Relaxed surfaces of Hf2Rh3In2 (R3m)

Miller indices refer to the conventional cell with roughly a = 4.5 Å, c = 22.2 Å. A slab's termination, or an adsorbate's site, needn't be the most stable one. Unless it was free, the lattice is the bulk crystal's, which may come from another functional.

A (0001) slab (4 Hf, 4 In and 6 Rh atoms), relaxed in r2SCAN with the first 6 atoms held:
14
Lattice="4.5208 0 0 -2.2604 3.9151 0 0 0 27.8736" pbc="T T F"
Hf 2.26 1.305 11.293
Rh 0 2.61 12.055
In 0 0 13.092
Hf 0 2.61 14.782
Rh 0 0 15.818
In 2.26 1.305 16.552
Hf 0 0 7.698
Rh 2.26 1.305 8.515
In 0 2.61 9.271
Rh 0 0 10.263
Rh 0 2.61 17.546
Hf 0 0 18.6
Rh 2.26 1.305 19.296
In 0 2.61 20.372

A (11-20) slab (10 Hf, 10 In and 15 Rh atoms), relaxed in r2SCAN:
35
Lattice="7.7354 0 0 -2.642 7.371 0 0 0 24.0415" pbc="T T F"
In 2.58 0.949 7.273
In 5.03 4.6 7.274
Rh -0.084 5.551 7.578
Rh -2.612 7.354 7.622
Rh 5.123 1.845 7.667
Hf -0.072 2.785 7.666
Hf 2.497 6.532 7.694
Rh 1.236 1.827 9.736
Hf 3.795 2.717 9.718
Rh 3.907 5.52 9.723
Hf -1.215 6.462 9.718
In 6.379 0.87 9.832
Rh 6.388 3.691 9.754
In 1.336 4.613 9.772
In 2.652 0.938 12.021
Rh 5.2 1.876 12.021
Hf 0.092 2.788 12.021
In 4.996 4.568 12.021
Rh -0.095 5.491 12.021
Hf 2.48 6.413 12.021
Rh -2.598 7.34 12.021
In 6.379 0.87 14.21
Rh 1.236 1.827 14.306
Hf 3.795 2.717 14.324
Rh 6.388 3.691 14.288
In 1.336 4.613 14.27
Rh 3.907 5.52 14.318
Hf -1.215 6.462 14.323
Hf 2.497 6.532 16.347
Rh 5.123 1.845 16.375
Hf -0.072 2.785 16.376
Rh -2.612 7.354 16.419
Rh -0.084 5.551 16.463
In 2.58 0.949 16.768
In 5.03 4.6 16.767

A (01-18) slab (10 Hf, 10 In and 15 Rh atoms), relaxed in r2SCAN with the first 7 atoms held:
35
Lattice="4.5208 0 0 0 12.7288 0 0 0 24.1247" pbc="T T F"
In 0 1.326 11.979
Rh 2.26 6.13 12.024
Hf 0 10.901 12.021
Rh 2.26 2.976 12.065
Hf 0 4.623 12.145
In 0 7.793 12.128
Rh 2.26 12.564 12.124
In 0 7.846 7.144
In 0 1.308 7.63
Hf 0 4.825 7.741
Rh 2.26 6.349 7.744
Rh 2.26 9.324 7.707
Rh 2.26 12.495 7.672
Hf 0 10.897 7.759
Hf 2.26 1.351 9.746
Rh 0 3.013 9.813
In 2.26 4.528 9.765
Rh 0 6.217 9.824
Rh 0 9.306 9.77
Hf 2.26 7.827 9.902
In 2.26 10.964 9.933
In 2.26 10.859 14.198
Rh 0 2.965 14.348
In 2.26 4.598 14.316
Hf 2.26 7.713 14.262
Rh 0 9.377 14.341
Rh 0 12.536 14.319
Hf 2.26 1.413 14.42
Hf 0 4.761 16.264
Rh 2.26 6.289 16.414
Rh 2.26 9.287 16.411
Rh 2.26 12.478 16.404
Hf 0 10.943 16.506
In 0 1.37 16.709
In 0 7.827 16.852

A (01-15) slab (8 Hf, 8 In and 12 Rh atoms), relaxed in r2SCAN with the first 12 atoms held:
28
Lattice="4.5208 0 0 2.2604 9.7776 0 0 0 25.8469" pbc="T T F"
Rh 2.26 7.608 10.696
Hf 4.521 6.17 11.159
Rh 2.26 4.548 11.458
In 4.521 2.922 11.753
Rh 2.26 1.504 12.235
Hf 2.26 9.639 12.515
In 2.26 6.639 13.331
Rh 4.521 4.996 13.612
Hf 2.26 3.557 14.075
Rh 4.521 1.935 14.374
In 2.26 0.309 14.669
Rh 2.26 8.669 15.151
In 4.521 1.955 7.607
Rh 2.26 0.426 7.946
Hf 2.26 8.653 8.365
In 2.26 5.501 8.575
Rh 4.521 7.098 8.7
Rh 4.521 4.118 9.33
Hf 2.26 2.518 9.608
In 4.521 9.246 10.464
Hf 4.521 7.049 15.437
In 4.521 4.007 16.205
Rh 2.26 2.454 16.561
Hf 4.521 0.916 16.93
Rh 4.521 9.091 17.199
Rh 4.521 6.151 17.85
Hf 2.26 4.662 17.995
In 2.26 7.761 17.954
